Relaxed structures from a DFT study of a vacancy of O next to a vacancy of Y in Y2O3 (Ia-3)

They can include metastable forms and reference structures, such as a clean host or a free molecule. Learned potentials proposed many of the starting structures, and made any amorphous part.

A periodic cell (O95Y63, charge -1), relaxed in HSE06:
158
Lattice="0 -10.5872 -10.5872 10.5872 0 10.5872 -10.5872 -10.5872 0" pbc="T T T"
O -1.614 -11.855 -9.425
O -4.144 -14.266 -9.305
O -6.578 -17.011 -8.941
Y -4.946 -15.885 -7.954
Y -2.636 -13.232 -7.968
Y -7.945 -18.54 -7.944
Y -0.348 -10.58 -7.947
O -6.54 -14.531 -6.884
O 1.264 -9.43 -6.891
O -4.175 -11.785 -6.841
O -6.458 -19.572 -6.56
O -4.15 -17.473 -6.567
O -1.204 -12.186 -6.57
O -8.977 -17.15 -6.457
O -1.61 -9.322 -6.46
O -3.643 -14.636 -6.448
Y -5.112 -13.376 -5.551
Y -0.002 -7.944 -5.634
Y -2.602 -16.273 -5.292
Y -7.941 -15.525 -5.297
Y -2.655 -10.927 -5.276
Y 2.648 -10.243 -5.292
Y -0.007 -13.232 -4.95
Y -5.291 -18.533 -4.945
O -6.9 -17.151 -4.153
O -3.703 -19.918 -4.142
O -1.616 -14.599 -4.146
O 1.603 -11.853 -4.132
O -3.64 -9.332 -4.131
O -1.18 -17.454 -4.049
O -6.423 -14.297 -4.034
O -4.1 -12.215 -4.002
O 1.158 -8.981 -4.025
O -1.159 -6.908 -4.022
O -4.024 -17.054 -3.695
O -9.304 -14.799 -3.717
O 1.262 -14.702 -3.687
O -1.266 -11.735 -3.694
O 4.017 -9.435 -3.682
Y -2.603 -18.553 -2.684
Y -0.341 -15.906 -2.666
Y -7.952 -13.219 -2.669
Y 2.637 -7.934 -2.651
Y -5.636 -15.895 -2.64
Y -2.625 -13.229 -2.62
Y 2.64 -13.23 -2.639
Y -4.95 -10.565 -2.626
Y 0.344 -10.576 -2.645
Y 5.638 -10.584 -2.641
Y -2.656 -7.942 -2.644
Y -0.348 -5.3 -2.65
O -1.252 -20.04 -1.622
O 1.263 -17.02 -1.594
O -4.012 -14.734 -1.615
O -6.548 -11.774 -1.598
O 4.017 -11.736 -1.558
O -1.263 -9.429 -1.606
O 1.267 -6.463 -1.61
O -1.153 -14.294 -1.279
O 1.144 -12.183 -1.267
O 6.475 -8.978 -1.29
O 4.136 -6.911 -1.294
O -1.16 -3.689 -1.263
O -1.605 -17.168 -1.177
O -6.879 -14.635 -1.161
O -9.4 -12.212 -1.245
O 1.603 -9.318 -1.156
O -4.105 -8.974 -1.235
O 3.676 -14.59 -1.135
O -3.672 -11.875 -1.135
O 6.887 -11.857 -1.145
O -1.607 -6.559 -1.146
Y 0.027 -18.558 -0.392
Y -5.295 -13.247 -0.349
Y 5.288 -13.231 -0.333
Y 0.003 -7.934 -0.326
Y 2.647 -16.265 -0.041
Y -2.644 -15.552 -0.012
Y -7.936 -10.94 -0.021
Y 2.631 -10.914 0.014
Y -2.652 -10.234 0.004
Y 7.987 -10.235 -0.049
Y 2.648 -5.642 0.006
Y -2.645 -4.944 -0.005
Y -0.047 -13.229 0.32
Y -5.298 -7.938 0.339
Y 5.309 -7.903 0.305
Y 0.017 -2.641 0.34
O 1.588 -14.633 1.123
O -1.616 -11.874 1.137
O 3.737 -9.306 1.085
O -6.896 -9.31 1.162
O -1.2 -8.976 1.249
O 6.92 -6.567 1.154
O -3.709 -6.542 1.169
O 1.607 -4.014 1.156
O 1.158 -17.501 1.265
O -4.128 -14.295 1.267
O -6.444 -12.196 1.275
O 9.452 -8.982 1.261
O 1.172 -6.871 1.253
O 4.108 -12.178 1.383
O -1.268 -14.737 1.594
O 1.258 -11.791 1.6
O -4.035 -9.423 1.615
O 6.619 -9.42 1.557
O 4.053 -6.428 1.565
O -1.281 -4.123 1.614
O 1.268 -1.152 1.615
Y 2.545 -13.346 2.502
Y 5.053 -10.456 2.546
Y 0.323 -15.925 2.635
Y -2.651 -13.24 2.646
Y -5.642 -10.588 2.644
Y -0.357 -10.571 2.65
Y 7.954 -7.92 2.648
Y 0.361 -5.312 2.647
Y 2.648 -2.644 2.643
Y 2.682 -7.975 2.7
Y -2.64 -7.947 2.654
Y 5.643 -5.304 2.654
O 1.128 -9.255 3.405
O -4.034 -11.757 3.682
O -1.261 -6.461 3.665
O 9.329 -6.46 3.694
O 4.028 -4.126 3.689
O 4.338 -8.955 3.868
O 1.17 -14.295 3.978
O -1.172 -12.211 4.015
O 6.491 -6.879 4.023
O 1.149 -3.667 4.019
O -1.643 -9.333 4.138
O 1.642 -6.531 4.129
O 6.901 -4.018 4.145
O 3.684 -1.267 4.138
Y 0.085 -8.005 4.916
Y 5.292 -2.646 4.949
Y -2.647 -10.947 5.289
Y 7.921 -5.65 5.309
Y 2.648 -4.932 5.294
Y 0.009 -13.231 5.635
Y 5.238 -8.008 5.644
O 3.69 -6.527 6.427
O 1.546 -12.003 6.497
O 8.971 -4.034 6.475
O 4.131 -3.665 6.579
O 6.438 -1.607 6.575
O 0.966 -8.818 6.702
O -1.289 -11.748 6.889
O 6.563 -6.452 6.913
O 4.202 -9.246 7.135
Y 0.424 -10.591 7.827
Y 2.633 -7.985 7.854
Y 4.942 -5.307 7.935
Y 7.946 -2.642 7.937
O 6.549 -4.12 9.004
O 4.143 -6.859 9.342
O 1.634 -9.335 9.432

A periodic cell (O95Y63, charge -3), relaxed in HSE06:
158
Lattice="0 -10.5872 -10.5872 10.5872 0 10.5872 -10.5872 -10.5872 0" pbc="T T T"
O -1.689 -11.848 -9.4
O -4.163 -14.264 -9.307
O -6.577 -17.024 -8.974
Y -0.336 -10.592 -7.958
Y -7.961 -18.535 -7.927
Y -4.948 -15.879 -7.936
Y -2.642 -13.225 -7.929
O -6.57 -14.722 -6.9
O -4.039 -11.737 -6.882
O 1.248 -9.41 -6.877
O -4.12 -17.469 -6.557
O -1.175 -12.171 -6.552
O -6.497 -19.451 -6.548
O -9.008 -17.133 -6.441
O -3.702 -14.611 -6.435
O -1.625 -9.295 -6.432
Y -5.296 -13.234 -5.638
Y -0.008 -7.94 -5.625
Y -2.614 -16.226 -5.309
Y -7.943 -15.537 -5.291
Y -2.648 -10.921 -5.291
Y 2.668 -10.248 -5.305
Y 0.014 -13.25 -4.966
Y -5.294 -18.52 -4.949
O -3.679 -19.91 -4.148
O -6.895 -17.141 -4.135
O -1.608 -14.618 -4.129
O 1.592 -11.84 -4.121
O -3.699 -9.303 -4.119
O -1.139 -17.494 -4.035
O -6.445 -14.287 -4.032
O -4.144 -12.19 -4.034
O 1.136 -8.963 -3.999
O -1.171 -6.89 -4.005
O -4.002 -17.042 -3.693
O -9.317 -14.734 -3.693
O -1.29 -11.726 -3.683
O 4.031 -9.409 -3.674
O 1.266 -14.692 -3.599
Y -2.633 -18.541 -2.662
Y -0.337 -15.878 -2.651
Y -2.634 -13.239 -2.666
Y 2.639 -13.22 -2.653
Y 5.643 -10.602 -2.679
Y -5.626 -15.884 -2.644
Y -7.928 -13.248 -2.627
Y -4.949 -10.593 -2.639
Y 0.329 -10.583 -2.647
Y -2.659 -7.932 -2.627
Y 2.646 -7.942 -2.647
Y -0.348 -5.281 -2.616
O -1.258 -20.033 -1.613
O 1.268 -17.05 -1.599
O -3.991 -14.736 -1.63
O -6.548 -11.783 -1.617
O 4.028 -11.728 -1.592
O -1.298 -9.43 -1.594
O 1.265 -6.474 -1.623
O -1.149 -14.283 -1.273
O -9.419 -12.211 -1.333
O 1.149 -12.175 -1.258
O -4.155 -8.976 -1.254
O 6.463 -8.992 -1.29
O 4.159 -6.917 -1.297
O -1.182 -3.67 -1.267
O -1.592 -17.174 -1.172
O -6.857 -14.618 -1.165
O -3.653 -11.867 -1.221
O 6.893 -11.854 -1.169
O 1.602 -9.324 -1.156
O 3.68 -14.603 -1.13
O -1.611 -6.553 -1.139
Y 0.006 -18.549 -0.348
Y -5.243 -13.219 -0.347
Y 5.291 -13.229 -0.349
Y -0.004 -7.952 -0.342
Y 2.64 -16.229 0.004
Y -2.638 -15.559 -0.009
Y -7.952 -10.908 0.022
Y 2.646 -10.932 -0.001
Y -2.715 -10.259 0.039
Y 7.939 -10.245 0.001
Y 2.633 -5.633 0.004
Y -2.644 -4.919 0.018
Y -0.002 -13.234 0.341
Y 5.3 -7.944 0.332
Y -5.315 -7.949 0.379
Y 0.048 -2.614 0.366
O 1.374 -4.188 0.918
O -1.582 -11.852 1.134
O 3.708 -9.337 1.148
O 6.924 -6.604 1.132
O 1.605 -14.608 1.163
O -4.123 -14.34 1.219
O -6.934 -9.299 1.189
O -3.7 -6.542 1.162
O 1.134 -17.47 1.267
O 4.131 -12.198 1.273
O -1.178 -8.993 1.267
O 9.412 -8.967 1.263
O 1.19 -6.995 1.261
O 1.128 -0.929 1.378
O -1.264 -14.726 1.582
O 1.276 -11.75 1.607
O 6.56 -9.439 1.602
O 4.041 -6.479 1.582
O -1.33 -4.121 1.64
O -4.03 -9.355 1.658
Y 0.334 -15.875 2.648
Y -2.693 -13.216 2.601
Y 2.645 -13.235 2.646
Y -0.349 -10.591 2.642
Y 4.95 -10.59 2.645
Y -2.633 -7.922 2.647
Y 2.66 -7.939 2.636
Y 7.939 -7.944 2.647
Y 0.375 -5.244 2.61
Y -5.59 -10.598 2.717
Y 5.627 -5.294 2.661
O -3.958 -11.73 3.683
O 1.282 -9.459 3.68
O -1.256 -6.466 3.678
O 9.317 -6.449 3.69
O 4.188 -4.376 3.922
O 1.161 -14.273 4.021
O -1.138 -12.2 4.009
O 4.156 -8.999 4.029
O 6.472 -6.919 4.03
O 3.685 -11.863 4.13
O -1.59 -9.321 4.131
O 1.646 -6.626 4.121
O 6.986 -4.023 4.088
O 0.942 -3.912 4.177
O 3.924 -1.095 4.332
Y 0.023 -7.935 4.919
Y 5.242 -2.678 4.915
Y 2.615 -4.928 5.245
Y -2.64 -10.952 5.283
Y 2.653 -10.241 5.29
Y 7.94 -5.63 5.286
Y 0 -13.238 5.637
Y 5.284 -7.914 5.644
O 1.62 -11.868 6.43
O 3.675 -6.562 6.479
O 8.991 -4.027 6.461
O 1.167 -8.988 6.551
O 4.126 -3.65 6.624
O 6.479 -1.622 6.561
O -1.253 -11.755 6.894
O 4.025 -9.427 6.901
O 6.553 -6.434 6.904
Y 0.366 -10.603 7.931
Y 2.649 -7.932 7.934
Y 4.922 -5.275 7.938
Y 7.939 -2.648 7.938
O 6.552 -4.128 8.988
O 4.126 -6.895 9.331
O 1.621 -9.314 9.403

A periodic cell (O95Y63, charge -1), relaxed in DD-r2SCAN (26.7% exact exchange):
158
Lattice="0 -10.5661 -10.5661 10.5661 0 10.5661 -10.5661 -10.5661 0" pbc="T T T"
O -1.612 -11.829 -9.405
O -4.138 -14.234 -9.284
O -6.568 -16.975 -8.922
Y -7.931 -18.502 -7.927
Y -4.941 -15.849 -7.935
Y -2.635 -13.202 -7.949
Y -0.346 -10.557 -7.931
O -6.53 -14.501 -6.868
O 1.26 -9.41 -6.876
O -4.165 -11.759 -6.828
O -4.144 -17.435 -6.552
O -1.203 -12.159 -6.555
O -6.447 -19.53 -6.546
O -8.96 -17.115 -6.443
O -3.64 -14.603 -6.435
O -1.608 -9.302 -6.447
Y -0.003 -7.926 -5.619
Y -5.108 -13.343 -5.535
Y -2.6 -16.235 -5.282
Y -7.927 -15.496 -5.285
Y -2.651 -10.9 -5.265
Y 2.641 -10.222 -5.28
Y -5.282 -18.495 -4.936
Y -0.008 -13.203 -4.942
O -3.697 -19.878 -4.133
O -6.888 -17.116 -4.143
O -1.615 -14.567 -4.137
O 1.598 -11.826 -4.122
O -3.634 -9.31 -4.12
O -1.178 -17.417 -4.044
O -6.411 -14.269 -4.024
O -4.093 -12.188 -3.992
O 1.154 -8.961 -4.016
O -1.157 -6.892 -4.012
O -4.016 -17.019 -3.687
O -9.287 -14.767 -3.706
O 1.257 -14.67 -3.678
O -1.265 -11.71 -3.685
O 4.008 -9.414 -3.673
Y -2.596 -18.516 -2.68
Y -0.34 -15.872 -2.661
Y -7.936 -13.193 -2.662
Y -5.623 -15.863 -2.634
Y -2.62 -13.201 -2.613
Y 2.633 -13.201 -2.632
Y 0.339 -10.553 -2.639
Y 5.624 -10.561 -2.634
Y -4.943 -10.543 -2.619
Y -2.652 -7.923 -2.635
Y 2.63 -7.917 -2.644
Y -0.347 -5.288 -2.641
O -1.248 -20 -1.62
O 1.26 -16.983 -1.59
O -4.005 -14.703 -1.612
O -6.534 -11.75 -1.593
O 4.007 -11.71 -1.553
O -1.263 -9.408 -1.601
O 1.263 -6.448 -1.605
O -1.151 -14.265 -1.275
O 1.14 -12.157 -1.263
O 6.463 -8.957 -1.287
O 4.126 -6.896 -1.289
O -1.159 -3.679 -1.259
O -1.603 -17.133 -1.175
O -6.867 -14.604 -1.158
O -9.383 -12.185 -1.244
O 1.598 -9.297 -1.153
O -4.099 -8.954 -1.231
O 3.667 -14.558 -1.13
O -3.665 -11.85 -1.131
O 6.872 -11.831 -1.14
O -1.605 -6.544 -1.141
Y 0.026 -18.519 -0.389
Y -5.285 -13.22 -0.345
Y 5.275 -13.201 -0.328
Y 0.001 -7.917 -0.321
Y 2.639 -16.227 -0.037
Y -2.639 -15.522 -0.012
Y -7.919 -10.914 -0.02
Y 2.623 -10.888 0.016
Y -2.648 -10.213 0.006
Y 7.971 -10.214 -0.048
Y 2.642 -5.627 0.006
Y -2.642 -4.933 -0.002
Y -0.047 -13.202 0.319
Y -5.29 -7.92 0.338
Y 5.299 -7.886 0.304
Y 0.015 -2.633 0.338
O 1.582 -14.601 1.125
O -1.615 -11.849 1.137
O 3.728 -9.285 1.084
O -6.884 -9.29 1.162
O -1.199 -8.957 1.249
O 6.905 -6.552 1.154
O -3.704 -6.527 1.169
O 1.603 -4.004 1.154
O 1.153 -17.465 1.263
O -4.121 -14.265 1.265
O -6.431 -12.17 1.273
O 9.432 -8.961 1.26
O 1.17 -6.857 1.252
O 4.098 -12.153 1.381
O -1.267 -14.706 1.592
O 1.251 -11.766 1.597
O -4.029 -9.401 1.614
O 6.605 -9.4 1.555
O 4.044 -6.414 1.564
O -1.28 -4.111 1.612
O 1.266 -1.147 1.612
Y 2.537 -13.313 2.505
Y 5.041 -10.435 2.543
Y 0.319 -15.891 2.63
Y -2.648 -13.213 2.642
Y -5.63 -10.565 2.64
Y -0.356 -10.549 2.646
Y -2.637 -7.928 2.649
Y 7.937 -7.904 2.644
Y 0.357 -5.298 2.642
Y 2.643 -2.637 2.638
Y 2.677 -7.954 2.694
Y 5.629 -5.292 2.651
O 1.126 -9.235 3.399
O -4.026 -11.731 3.676
O -1.261 -6.445 3.658
O 9.308 -6.445 3.689
O 4.019 -4.116 3.683
O 4.332 -8.931 3.86
O 1.165 -14.267 3.973
O -1.171 -12.186 4.008
O 6.477 -6.865 4.018
O 1.145 -3.656 4.011
O -1.641 -9.312 4.131
O 1.636 -6.513 4.121
O 6.887 -4.009 4.138
O 3.675 -1.263 4.131
Y 0.081 -7.985 4.908
Y 5.28 -2.639 4.942
Y -2.642 -10.922 5.28
Y 7.905 -5.635 5.3
Y 2.641 -4.92 5.285
Y 0.008 -13.204 5.623
Y 5.228 -7.987 5.633
O 3.683 -6.509 6.417
O 1.549 -11.977 6.478
O 8.953 -4.024 6.464
O 4.121 -3.653 6.567
O 6.425 -1.602 6.563
O 0.959 -8.791 6.693
O -1.285 -11.724 6.877
O 6.548 -6.437 6.901
O 4.191 -9.226 7.121
Y 0.424 -10.567 7.812
Y 2.627 -7.962 7.842
Y 4.932 -5.292 7.921
Y 7.929 -2.634 7.924
O 6.534 -4.108 8.987
O 4.132 -6.844 9.324
O 1.631 -9.313 9.415

A periodic cell (O95Y63, charge -1), relaxed in r2SCAN:
158
Lattice="0 -10.6089 -10.6089 10.6089 0 10.6089 -10.6089 -10.6089 0" pbc="T T T"
O -1.618 -11.879 -9.446
O -4.157 -14.292 -9.319
O -6.596 -17.043 -8.958
Y -7.963 -18.577 -7.959
Y -4.963 -15.914 -7.967
Y -2.644 -13.255 -7.982
Y -0.347 -10.6 -7.963
O -6.557 -14.563 -6.897
O -4.179 -11.805 -6.857
O 1.267 -9.45 -6.904
O -6.471 -19.609 -6.574
O -4.162 -17.506 -6.58
O -1.205 -12.209 -6.584
O -8.997 -17.186 -6.466
O -3.653 -14.66 -6.457
O -1.614 -9.337 -6.47
Y -5.129 -13.397 -5.561
Y -0.003 -7.958 -5.641
Y -2.61 -16.301 -5.301
Y -7.958 -15.558 -5.307
Y -2.662 -10.944 -5.286
Y 2.652 -10.264 -5.302
Y -5.303 -18.569 -4.957
Y -0.008 -13.256 -4.962
O -3.712 -19.956 -4.152
O -6.916 -17.187 -4.162
O -1.621 -14.625 -4.156
O -1.18 -17.489 -4.058
O 1.605 -11.876 -4.141
O -3.649 -9.346 -4.139
O -6.436 -14.326 -4.038
O -4.112 -12.237 -4.007
O 1.156 -8.997 -4.031
O -1.16 -6.92 -4.026
O -4.031 -17.086 -3.701
O -9.323 -14.827 -3.721
O 1.265 -14.732 -3.693
O -1.272 -11.755 -3.7
O 4.022 -9.454 -3.688
Y -2.608 -18.591 -2.69
Y -0.34 -15.936 -2.671
Y -7.967 -13.244 -2.675
Y 2.64 -7.948 -2.655
Y -0.348 -5.308 -2.652
Y -5.645 -15.926 -2.645
Y -2.632 -13.254 -2.624
Y 2.644 -13.254 -2.643
Y -4.964 -10.586 -2.63
Y 0.34 -10.595 -2.649
Y 5.646 -10.603 -2.645
Y -2.663 -7.955 -2.646
O -1.254 -20.083 -1.627
O 1.266 -17.05 -1.596
O -4.019 -14.764 -1.618
O -6.563 -11.795 -1.6
O 4.021 -11.755 -1.56
O -1.27 -9.448 -1.608
O 1.27 -6.472 -1.611
O -1.154 -14.322 -1.282
O -9.422 -12.234 -1.252
O 1.142 -12.206 -1.27
O 6.487 -8.994 -1.293
O 4.144 -6.924 -1.297
O -1.162 -3.694 -1.265
O -1.61 -17.204 -1.178
O -6.894 -14.66 -1.161
O 1.605 -9.332 -1.156
O -4.119 -8.99 -1.239
O 3.681 -14.616 -1.133
O -3.68 -11.9 -1.133
O 6.9 -11.881 -1.143
O -1.612 -6.573 -1.144
Y 0.026 -18.594 -0.389
Y -5.306 -13.274 -0.345
Y 5.296 -13.254 -0.328
Y 0.001 -7.948 -0.322
Y 2.651 -16.292 -0.038
Y -2.65 -15.586 -0.011
Y -7.952 -10.958 -0.021
Y 2.634 -10.931 0.016
Y -2.659 -10.255 0.006
Y 8.003 -10.257 -0.048
Y 2.653 -5.649 0.006
Y -2.653 -4.954 -0.002
Y -0.048 -13.254 0.32
Y -5.311 -7.952 0.339
Y 5.319 -7.918 0.305
Y 0.016 -2.643 0.338
O 1.59 -14.657 1.128
O -1.623 -11.899 1.139
O 3.742 -9.32 1.087
O -6.912 -9.326 1.164
O -3.719 -6.555 1.172
O 6.933 -6.58 1.157
O 1.609 -4.018 1.156
O 1.156 -17.535 1.27
O -4.14 -14.323 1.272
O -6.455 -12.219 1.28
O -1.201 -8.992 1.256
O 9.471 -8.997 1.267
O 1.173 -6.885 1.26
O 4.117 -12.203 1.386
O -1.273 -14.767 1.598
O 1.257 -11.809 1.603
O -4.043 -9.442 1.62
O 6.632 -9.44 1.562
O 4.059 -6.437 1.57
O -1.287 -4.131 1.619
O 1.273 -1.15 1.618
Y 2.547 -13.366 2.514
Y 0.32 -15.955 2.642
Y 5.062 -10.478 2.554
Y 2.653 -2.648 2.649
Y -2.658 -13.266 2.653
Y -5.652 -10.608 2.65
Y -0.357 -10.591 2.657
Y -2.648 -7.96 2.661
Y 2.687 -7.987 2.706
Y 7.969 -7.935 2.656
Y 0.358 -5.319 2.653
Y 5.651 -5.313 2.661
O 1.135 -9.278 3.418
O -4.041 -11.777 3.691
O -1.267 -6.47 3.673
O 9.343 -6.469 3.705
O 4.034 -4.134 3.698
O 4.345 -8.97 3.879
O 1.166 -14.325 3.988
O -1.174 -12.235 4.023
O 6.5 -6.893 4.033
O 1.148 -3.671 4.025
O -1.648 -9.347 4.15
O 1.643 -6.543 4.14
O 3.69 -1.27 4.15
O 6.915 -4.023 4.157
Y 0.083 -8.018 4.928
Y 5.302 -2.649 4.963
Y -2.653 -10.965 5.301
Y 7.936 -5.657 5.322
Y 2.652 -4.941 5.306
Y 0.008 -13.257 5.644
Y 5.248 -8.021 5.656
O 3.697 -6.538 6.441
O 1.557 -12.021 6.5
O 8.989 -4.038 6.488
O 4.14 -3.669 6.596
O 6.449 -1.609 6.592
O 0.968 -8.832 6.717
O -1.292 -11.769 6.906
O 6.576 -6.462 6.93
O 4.202 -9.27 7.145
Y 0.424 -10.61 7.843
Y 2.638 -7.996 7.872
Y 4.953 -5.313 7.953
Y 7.961 -2.645 7.956
O 6.562 -4.127 9.024
O 4.15 -6.872 9.359
O 1.637 -9.349 9.454
